Relaxed surfaces of In3Al5O12 (Ia-3d)

Miller indices refer to the conventional cell with roughly a = 12.0 Å. A slab's termination, or an adsorbate's site, needn't be the most stable one. Unless it was free, the lattice is the bulk crystal's, which may come from another functional.

A (510) slab (100 Al, 60 In and 240 O atoms), relaxed in r2SCAN with the first 166 atoms held:
400
Lattice="11.8337 0 0 -5.9168 30.17 0 0 0 27.5171" pbc="T T F"
O 2.341 29.525 11.34
Al 2.958 1.16 11.354
Al 8.875 1.16 11.354
O 9.492 2.966 11.369
Al 0 16.245 11.354
Al 5.917 16.245 11.354
In 0 2.611 11.644
Al 5.917 2.611 11.644
Al 2.958 10.153 11.644
In 8.875 10.153 11.644
O -0.34 14.386 11.611
O 7.69 15.574 11.566
O 6.257 20.429 11.562
O 8.258 5.29 11.833
O -1.185 6.75 11.843
O 9.215 12.507 11.815
O -1.773 16.784 11.808
O 3.298 24.576 11.812
O 10.649 0.706 11.892
O 6.534 9.762 11.866
In -1.479 19.146 11.934
Al 1.479 19.146 11.934
In 4.438 19.146 11.934
Al 7.396 19.146 11.934
O -0.617 27.864 11.869
O 4.732 1.373 12.026
O 2.341 2.833 12.035
O 4.732 7.417 11.976
O -0.617 10.429 11.999
O -5.3 28.53 12.003
O 3.298 13.717 12.057
O -1.773 21.509 12.06
O -2.618 25.786 12.054
Al 0 5.512 12.224
In 5.917 5.512 12.224
In -2.958 28.139 12.224
Al 2.958 28.139 12.224
O 6.257 17.863 12.307
O -4.144 22.719 12.302
O -0.34 23.907 12.257
O 3.575 5.157 12.5
Al 2.958 6.962 12.514
Al 8.875 6.962 12.514
O 2.341 8.768 12.529
Al 0 22.047 12.514
Al 5.917 22.047 12.514
O 4.144 21.376 12.727
O 5.577 26.231 12.722
In 0 8.413 12.805
Al 5.917 8.413 12.805
Al -2.958 15.955 12.805
In 2.958 15.955 12.805
O 0.34 20.187 12.772
O 2.618 0.208 12.972
O 6.534 3.496 13.03
O 3.575 11.092 12.994
O 1.185 12.552 13.003
O 5.3 15.564 13.026
O 2.618 18.309 12.975
O 1.773 22.586 12.969
O 1.185 6.508 13.053
O 7.102 13.219 13.136
In -4.438 24.948 13.095
Al -1.479 24.948 13.095
In 1.479 24.948 13.095
Al 4.438 24.948 13.095
O 8.535 1.418 13.214
O -0.617 4.162 13.163
O 7.102 7.175 13.186
O 9.492 8.635 13.196
O 0.617 16.231 13.16
O -3.298 19.519 13.217
O 1.773 27.311 13.221
Al 2.958 3.771 13.385
In 8.875 3.771 13.385
Al 0 11.314 13.385
In 5.917 11.314 13.385
O 0.34 29.709 13.418
O 5.577 23.665 13.467
O 4.144 28.521 13.463
O 8.258 10.959 13.66
Al 2.958 12.764 13.675
Al 8.875 12.764 13.675
O -2.341 14.57 13.689
Al 0 27.849 13.675
Al 5.917 27.849 13.675
O 0.34 1.863 13.882
O -0.34 25.989 13.932
O -4.144 27.178 13.887
In 0 14.215 13.965
Al 5.917 14.215 13.965
In -2.958 21.757 13.965
Al 2.958 21.757 13.965
O 9.215 6.01 14.132
O -2.618 24.111 14.136
O -1.773 28.388 14.129
O 5.3 9.298 14.19
O -1.185 12.31 14.213
O 8.258 16.894 14.154
O -1.185 18.354 14.164
O 6.534 21.366 14.187
Al 1.479 0.58 14.255
In 4.438 0.58 14.255
Al 7.396 0.58 14.255
In 10.354 0.58 14.255
O 0.617 9.964 14.323
O 4.732 12.977 14.347
O 4.732 19.021 14.297
O -0.617 22.033 14.32
O 4.144 2.943 14.381
O 3.298 7.22 14.374
O 2.341 14.436 14.356
O 3.298 25.321 14.378
In 2.958 9.573 14.545
Al 8.875 9.573 14.545
Al 0 17.116 14.545
In 5.917 17.116 14.545
O 1.773 4.153 14.623
O 5.577 5.341 14.578
O -5.577 29.467 14.628
Al 0 3.481 14.835
Al 5.917 3.481 14.835
O 3.575 16.761 14.821
Al -2.958 18.566 14.835
Al 2.958 18.566 14.835
O 2.341 20.372 14.85
O 10.06 2.809 15.048
O -0.34 7.665 15.043
O 6.257 1.621 15.092
In 0 20.017 15.125
Al 5.917 20.017 15.125
Al -2.958 27.559 15.125
In 2.958 27.559 15.125
O 7.69 4.02 15.29
O 2.618 11.811 15.293
O 3.575 22.696 15.315
O 1.185 24.156 15.324
O 5.3 27.168 15.347
O 2.618 29.913 15.296
In 1.479 6.382 15.415
Al 4.438 6.382 15.415
In 7.396 6.382 15.415
Al 10.354 6.382 15.415
O 6.534 15.099 15.35
O 1.185 18.112 15.374
O 2.618 0.953 15.538
O 7.69 8.745 15.541
O 8.535 13.022 15.535
O -0.617 15.766 15.484
O 7.102 18.779 15.507
O -2.341 20.238 15.516
O -4.732 24.822 15.457
O 0.617 27.835 15.48
O 6.257 11.143 15.738
In -2.958 15.375 15.706
Al 2.958 15.375 15.706
Al 0 22.918 15.706
In 5.917 22.918 15.706
O -0.34 5.099 15.788
O -1.773 9.955 15.783
Al 0 9.283 15.996
Al 5.917 9.283 15.996
O -3.575 22.563 15.981
Al -2.958 24.368 15.996
Al 2.958 24.368 15.996
O -2.341 26.174 16.01
O 3.22 2.152 7.16
O 8.87 2.179 7.365
O 11.629 0.853 7.575
O 5.439 3.441 7.936
Al 3.615 3.685 7.947
In -2.443 22.639 7.955
O -2.824 29.724 7.985
O 8.666 7.512 8.222
Al 4.068 1.016 8.263
Al 10.267 1.693 8.275
O 7.303 19.552 8.308
O -0.191 22.837 8.278
O 5.428 23.005 8.264
In 1.374 1.789 8.394
In 7.136 2.197 8.366
O 2.872 8.082 8.379
O 3.318 21.122 8.447
Al 3.718 22.742 8.357
O -2.038 17.966 8.531
O 1.791 3.955 8.565
O 1.017 19.813 8.635
O 5.716 0.647 8.744
O 4.036 5.182 8.838
O 0.334 6.403 8.822
O 2.457 17.657 8.873
In 0.132 17.889 8.864
Al 6.23 18.314 8.874
O -1.615 20.702 8.948
Al -2.854 19.448 8.974
Al 2.832 19.474 9.057
Al 0.072 21.254 9.061
O -0.491 2.844 9.236
Al 0.065 4.603 9.193
Al 5.821 4.74 9.191
O 6.252 9.049 9.175
O 4.809 19.228 9.287
Al -3.018 28.728 9.298
O 7.492 4.048 9.382
In 10.249 7.187 9.39
Al 1.645 7.423 9.357
Al 7.445 7.789 9.399
In 6.033 21.099 9.385
O 2.744 23.735 9.374
O 9.362 0.754 9.536
O -0.464 9.23 9.526
O 3.116 14.379 9.524
O 0.932 28.289 9.524
In 3.029 28.889 9.466
O 10.168 5.092 9.572
In 4.485 7.854 9.583
O -0.477 16.084 9.576
O 6.87 16.961 9.605
O -3.942 21.931 9.587
O 4.745 25.414 9.557
O 3.327 1.887 9.676
O 6.221 6.455 9.704
O -2.748 14.194 9.705
Al 5.835 24.024 9.726
O -1.233 26.074 9.675
O 5.201 28.743 9.723
Al 2.978 16.202 9.825
In -2.759 16.285 9.795
O -0.323 12.324 9.94
In -0.121 24.08 9.948
O -3.691 27.241 9.89
O 7.676 11.212 10.171
O -2.254 23.78 10.158
Al 5.954 10.447 10.277
Al 3.061 25.406 10.269
Al -2.88 25.547 10.263
Al 8.852 4.344 10.401
O 0.661 8.685 10.39
Al 0.205 10.703 10.378
O -4.662 24.967 10.415
Al 0.078 27.023 10.395
In 2.887 4.546 10.52
O 5.71 14.656 10.457
O 1.229 25.616 10.545
In 5.898 26.93 10.52
O 1.17 0.863 10.645
O 4.239 9.731 10.567
Al 4.364 13.595 10.584
O 0.658 21.99 10.645
O 2.519 6.708 10.718
O 1.844 11.189 10.742
O 5.312 12.118 10.686
In 7.367 13.296 10.74
Al -1.531 13.37 10.683
O -3.204 19.117 10.677
O -2.372 29.509 10.707
O 5.257 4.02 10.803
In 1.475 13.418 10.832
O 2.7 19.933 10.849
O 5.226 22.702 10.797
O 3.388 27.126 10.834
In 0.06 29.948 10.812
O 7.133 1.627 10.854
O 0.68 4.573 10.914
O 8.539 8.021 10.874
O 4.218 16.894 10.95
O 1.758 15.916 11.036
Al -2.992 22.38 10.999
Al 5.841 29.847 10.974
O 0.263 18.227 11.051
In 2.873 22.288 11.112
O 1.743 8.588 16.224
In 0.038 25.793 16.195
Al 8.878 3.198 16.261
O 5.644 7.364 16.305
O 0.4 13.46 16.304
Al 5.928 25.813 16.299
In 4.447 12.278 16.418
In 2.922 3.12 16.503
O 3.246 5.635 16.451
O 4.13 9.717 16.533
In -1.445 12.346 16.517
O -2.63 17.596 16.494
O 5.365 20.968 16.461
O -1.153 24.004 16.463
O -1.258 29.805 16.504
O 0.5 2.729 16.572
Al 1.527 12.15 16.603
Al 7.412 12.177 16.601
O 0.537 21.474 16.567
O -3.545 28.47 16.583
O 9.159 6.807 16.651
O 4.157 14.512 16.691
O 3.41 18.774 16.679
O 5.484 3.548 16.764
O 4.771 24.585 16.757
O 2.33 26.01 16.791
In 6.059 28.781 16.785
O 10.634 0.311 16.884
O 1.812 15.747 16.902
O 5.606 16.949 16.876
Al 0.033 28.692 16.913
O 0.306 10.927 16.995
Al -2.943 21.129 16.967
Al 2.86 30.084 17.032
Al 2.943 0.1 17.074
Al 5.934 15.144 17.134
In 2.882 21.04 17.1
O 8.482 1.739 17.167
O 3.322 28.361 17.195
Al 0.121 15.154 17.259
In 5.819 1.464 17.366
In 8.813 9.093 17.402
Al 2.888 8.896 17.535
O 6.168 13.067 17.455
O 7.712 15.284 17.454
O 9.308 4.247 17.618
O -1.604 14.452 17.619
O 2.498 23.289 17.562
O -0.644 27.238 17.63
O 1.117 29.905 17.63
Al -0.042 1.423 17.657
O -0.697 8.64 17.741
O 8.681 11.434 17.661
In 1.548 17.927 17.719
In 7.408 18.065 17.68
O 1.243 0.217 17.842
O 3.739 1.597 17.796
O 2.794 12.198 17.813
O 7.685 20.215 17.828
O -3.474 24.652 17.823
O 6.46 26.813 17.761
O 6.605 9.347 17.876
Al 4.463 17.944 17.854
In 0.088 4.377 17.999
O -0.161 16.761 18.048
Al -1.594 17.726 17.991
O -0.958 19.317 17.978
O -1.694 21.725 17.986
In -2.853 26.676 18.048
O 2.159 4.118 18.244
Al 3.006 5.749 18.246
O 7.205 5.665 18.219
Al 9.006 5.98 18.231
O 1.314 6.504 18.249
Al 5.932 20.732 18.187
Al -0.062 20.849 18.229
Al 6.007 4.302 18.304
O 1.516 19.909 18.306
Al 2.701 27.067 18.294
O 3.686 7.575 18.433
O 6.418 22.517 18.424
In 5.809 7.233 18.582
O 5.683 18.948 18.59
Al -2.919 15.11 18.691
O 4.235 21.209 18.741
Al -0.088 7.322 18.831
In 3.26 15.017 18.761
O 3.231 17.091 18.798
O 10.959 2.428 18.924
O 4.679 5.3 18.875
O -1.144 5.88 18.92
O 1.022 14.437 18.939
O 5.474 15.246 18.917
In 8.895 2.682 18.993
O 1.997 9.462 18.952
O -2.792 16.883 19.024
In 4.417 23.244 19.049
O 0.199 24.841 18.961
O 6.853 2.922 19.088
O 8.726 7.639 19.125
In 0.109 10.274 19.138
Al 1.544 23.591 19.073
Al -4.336 23.738 19.126
Al 5.532 26.158 19.122
In -1.397 23.412 19.15
O -1.076 12.153 19.307
O 0.413 22.246 19.32
Al -0.168 26.573 19.259
O 4.067 26.851 19.318
O 1.34 27.379 19.293
Al 6.027 10.084 19.458
Al 3.11 11.879 19.521
Al 8.803 11.881 19.465
O 4.337 10.619 19.647
Al 0.356 13.069 19.641
In 6.108 13.438 19.612
O 8.391 13.671 19.662
O 6.122 24.716 19.733
O -1.849 26.682 19.806
O 6.982 11.51 19.872
O 3.94 13.348 19.99
O 9.288 10.243 20.088
O 2.88 23.972 20.11
Al 9.663 8.624 20.171
O 1.432 11.824 20.181
O -3.072 23.369 20.221
O -0.474 8.33 20.292
O 5.752 8.496 20.254
In 3.526 8.704 20.444

A (411) slab (80 Al, 48 In and 192 O atoms), relaxed in r2SCAN with the first 132 atoms held:
320
Lattice="16.7353 0 0 -8.3677 17.7505 0 0 0 26.9234" pbc="T T F"
Al 7.322 1.972 11.249
In 15.689 1.972 11.249
Al -3.138 10.848 11.249
In 5.23 10.848 11.249
O 7.691 7.309 11.255
O -3.17 9.092 11.283
O 2.69 4.12 11.354
O 0.818 10.127 11.355
O -4.86 16.554 11.386
O 6.677 12.718 11.55
O 9.381 13.448 11.514
O 3.988 17.007 11.546
Al 4.184 2.958 11.598
Al 12.551 2.958 11.598
O 12.747 6.66 11.649
O 10.058 10.949 11.646
Al 0 11.834 11.598
Al 8.368 11.834 11.598
O 7.354 10.219 11.681
O 5.678 1.797 11.842
O 4.86 7.113 11.81
O -0.818 13.541 11.841
Al 1.046 3.945 11.946
In 9.414 3.945 11.946
In -5.23 12.82 11.946
Al 3.138 12.82 11.946
O 3.17 14.575 11.913
O -7.691 16.358 11.94
O 9.862 6.153 12.073
O -3.366 14.298 12.108
O 0.196 16.811 12.101
O 14.242 3.616 12.191
In 2.092 0.493 12.295
In 10.46 0.493 12.295
Al 2.092 9.368 12.295
Al 10.46 9.368 12.295
O 5.874 15.121 12.399
O 8.564 1.925 12.489
O 5.001 4.439 12.482
O 1.494 12.584 12.517
O 0.677 2.379 12.65
In 3.138 5.917 12.644
Al 11.506 5.917 12.644
In 1.046 14.792 12.644
Al 9.414 14.792 12.644
O 11.538 4.162 12.678
O 7.55 5.196 12.749
O -2.69 16.939 12.748
O -3.507 11.623 12.78
O 1.69 7.787 12.944
O -1.014 8.517 12.909
O 4.38 12.077 12.941
O 12.356 1.729 13.044
O -1.69 6.019 13.04
Al 0 6.903 12.992
Al 8.368 6.903 12.992
Al -4.184 15.778 12.992
Al 4.184 15.778 12.992
O 1.014 5.288 13.076
O 3.507 2.183 13.204
O 9.185 8.61 13.235
O -5.678 14.617 13.236
In -3.138 7.889 13.341
Al 5.23 7.889 13.341
O 5.197 9.644 13.307
O -0.677 11.427 13.335
Al -1.046 16.764 13.341
In 7.322 16.764 13.341
O 15.241 1.222 13.467
O 11.734 9.367 13.503
O 8.172 11.881 13.495
O 2.494 16.436 13.585
Al -2.092 4.438 13.69
Al 6.276 4.438 13.69
In -2.092 13.313 13.69
In 6.276 13.313 13.69
O 2.494 10.19 13.794
O 6.873 7.653 13.912
O 8.172 14.745 13.884
O -5.001 17.258 13.876
In 5.23 0.986 14.038
Al 13.597 0.986 14.038
Al -1.046 9.861 14.038
In 7.322 9.861 14.038
O -0.677 15.198 14.044
O 0.818 0.265 14.144
O 11.057 12.009 14.143
O 5.197 16.981 14.072
O 11.875 6.693 14.175
O 6.677 2.856 14.339
O 9.381 3.587 14.303
O 3.988 7.146 14.335
O 10.058 1.088 14.435
Al 0 1.972 14.387
Al 8.368 1.972 14.387
Al -4.184 10.848 14.387
Al 4.184 10.848 14.387
O 4.38 14.549 14.439
O 7.354 0.358 14.471
O -0.818 3.679 14.63
O -2.69 9.686 14.631
O -3.507 15.002 14.599
Al 3.138 2.958 14.736
In 11.506 2.958 14.736
O 3.17 4.714 14.702
O 9.044 6.497 14.73
In 1.046 11.834 14.736
Al 9.414 11.834 14.736
O 13.369 4.437 14.898
O 0.196 6.95 14.89
O 1.494 14.042 14.862
O 5.874 11.505 14.98
In 2.092 8.382 15.084
In 10.46 8.382 15.084
Al -6.276 17.257 15.084
Al 2.092 17.257 15.084
O 5.874 5.259 15.189
O 1.494 2.722 15.306
O 0.196 9.815 15.279
O -3.366 12.328 15.271
In 1.046 4.931 15.433
Al 9.414 4.931 15.433
O 9.044 10.268 15.439
In -5.23 13.806 15.433
Al 3.138 13.806 15.433
O -2.69 7.078 15.538
O 3.17 12.051 15.467
O -0.818 13.085 15.539
O 13.228 1.762 15.57
O 4.38 2.215 15.73
O -6.677 15.676 15.734
O 7.354 16.407 15.698
O 14.479 1.333 7.243
O 12.729 4.793 7.628
O -3.383 11.83 7.622
Al 13.178 0.248 7.666
O 7.843 13.665 7.673
In 6.725 15.633 7.695
O -0.451 13.775 7.892
O 6.766 3.144 7.973
O -1.279 4.88 8.033
In 7.364 1.026 8.108
Al 16.1 1.316 8.127
O 11.919 1.443 8.113
Al -2.667 5.806 8.074
O -0.445 16.776 8.134
O 0.846 2.425 8.193
In -1.936 15.358 8.296
O 9.096 2.087 8.383
O 3.355 3.017 8.379
Al -3.502 10.245 8.382
O 5.426 12.027 8.394
O 10.66 12.145 8.447
Al 7.097 12.319 8.437
O 2.713 13.813 8.365
O 7.906 17.379 8.438
Al 5.13 2.781 8.627
In 13.503 2.886 8.552
O 12.043 9.064 8.617
O -1.798 9.868 8.57
In -1.36 11.983 8.613
O 5.324 1.035 8.665
Al 8.336 3.816 8.836
O 1.261 5.38 8.795
O -3.803 16.132 8.825
Al 0.017 4.017 8.859
Al -4.382 12.695 8.897
Al 1.038 13.768 8.87
Al 11.564 4.961 9.002
Al 4.142 13.026 9
O 7.862 5.581 9.103
O 0.863 8.605 9.081
O 4.758 16.979 9.063
O 15.45 2.569 9.211
O 10.072 4.207 9.151
In 9.375 13.763 9.241
Al 10.495 1.505 9.273
Al 2.207 1.867 9.298
In 3.324 5.013 9.335
O 4.864 6.445 9.272
O 11.287 6.626 9.273
O -2.765 6.971 9.338
O 8.634 8.914 9.283
O -6.79 15.833 9.343
In 10.256 10.258 9.403
O -2.662 13.52 9.42
In 1.931 10.331 9.613
O 8.226 11.803 9.649
O 0.716 12.11 9.592
Al 1.077 6.928 9.709
O 4.885 14.363 9.828
Al -5.14 15.674 9.85
In 9.319 6.902 9.858
O 7.521 15.144 9.913
O 1.755 17.573 9.912
O 5.624 9.093 10.014
O -4.187 11.281 9.984
O -5.135 13.898 10.023
In 3.13 15.759 9.959
O 5.052 3.786 10.083
O 12.791 4.214 10.12
Al 12.374 7.852 10.112
O 1.052 15.084 10.081
Al 8.512 16.788 10.109
O 7.45 0.57 10.243
Al 0.059 16.748 10.158
O 1.007 0.79 10.301
Al 4.29 7.823 10.306
O 3.484 11.988 10.349
In -1.051 8.94 10.448
O -1.564 15.838 10.362
O 2.647 6.857 10.484
Al 7.324 8.895 10.483
In -3.156 17.728 10.527
O 3.364 1.562 10.648
O 13.468 1.712 10.557
O 7.831 3.479 10.554
Al 5.25 17.739 10.605
O -0.159 4.135 10.689
In 6.361 5.486 10.669
O 10.855 8.567 10.83
O -1.487 11.203 10.756
O 10.861 2.212 10.906
O -0.301 6.942 10.893
Al -2.108 14.297 10.93
Al 6.299 14.368 10.88
In -2.16 5.522 11.001
O 3.306 9.363 10.954
O 6.938 17.573 11.055
Al 12.606 5.864 15.808
Al 4.206 5.994 15.77
O 3.833 9.531 15.807
O 9.415 13.207 15.796
Al -0.058 14.741 15.788
Al 8.285 14.76 15.834
O 0.814 16.414 15.871
O 11.051 4.715 15.98
O 11.853 10.083 16.009
O 6.515 13.833 15.957
In 5.22 15.797 16.119
O -0.683 1.525 16.177
Al -1.06 6.932 16.173
Al -3.124 15.811 16.18
In 7.386 7.031 16.263
O 8.135 1.96 16.392
In 6.385 3.485 16.421
O 3.295 17.309 16.391
O 2.497 6.735 16.457
O 6.906 9.175 16.478
O -3.065 17.606 16.492
O 2.658 0.227 16.606
O 11.723 7.294 16.557
Al 6.163 12.107 16.631
O -1.458 15.615 16.593
O 8.173 4.79 16.695
O 5.228 7.274 16.731
Al -2.161 12.347 16.658
In -0.854 17.64 16.707
In -3.186 8.88 16.811
O 11.025 2.017 16.85
O -0.578 5.38 16.851
O 3.504 14.709 16.943
Al 7.326 17.706 16.948
In 14.65 3.461 16.96
Al 5.168 9.135 16.957
Al 4.153 1.145 17.141
Al 12.644 1.062 17.073
O 9.302 8.303 17.068
Al -0.167 9.862 17.072
Al 8.424 9.996 17.132
O -1.803 10.69 17.135
O 0.772 11.514 17.066
O -4.441 15.07 17.052
O 4.522 4.751 17.206
O -1.101 8.297 17.247
O 13.264 5.096 17.414
O 7.649 11.656 17.374
O 5.618 17.523 17.381
In 1.049 1.926 17.502
O 1.844 4.239 17.547
O 5.077 10.986 17.508
Al 9.476 1.91 17.637
O 1.48 9.067 17.63
O -5.229 12.325 17.554
O 0.748 14.406 17.598
In 1.997 16.109 17.646
Al 11.31 10.538 17.664
In 3.004 10.703 17.73
O 8.45 14.703 17.681
In -6.658 16.022 17.915
O 5.686 2.14 18.046
In 11.623 3.972 18.022
Al 10.715 7.584 17.966
In 9.328 12.833 18.032
O -2.726 13.246 18.041
O 9.176 0.169 18.138
Al 2.012 7.412 18.079
Al 1.218 12.834 18.086
O -8.008 17.667 18.057
O 13.189 2.409 18.152
Al 3.385 3.837 18.244
Al -4.377 13.731 18.246
O 3.089 2.09 18.274
Al 0.369 4.9 18.297
O 9.674 10.679 18.256
O -0.414 3.302 18.406
O 7.338 6.526 18.399
O 11.88 9.017 18.411
Al 8.597 5.034 18.524
O 9.652 3.413 18.578
O 10.139 6.029 18.608
In 5.337 6.22 18.641
O 4.259 8.917 18.604
O 1.015 6.344 18.986
O 3.66 7.597 18.956
O 2.474 12.223 19.016
O -5.854 14.388 19.059
Al 5.853 3.298 19.334
O 7.276 4.144 19.4
O 4.432 4.249 19.664
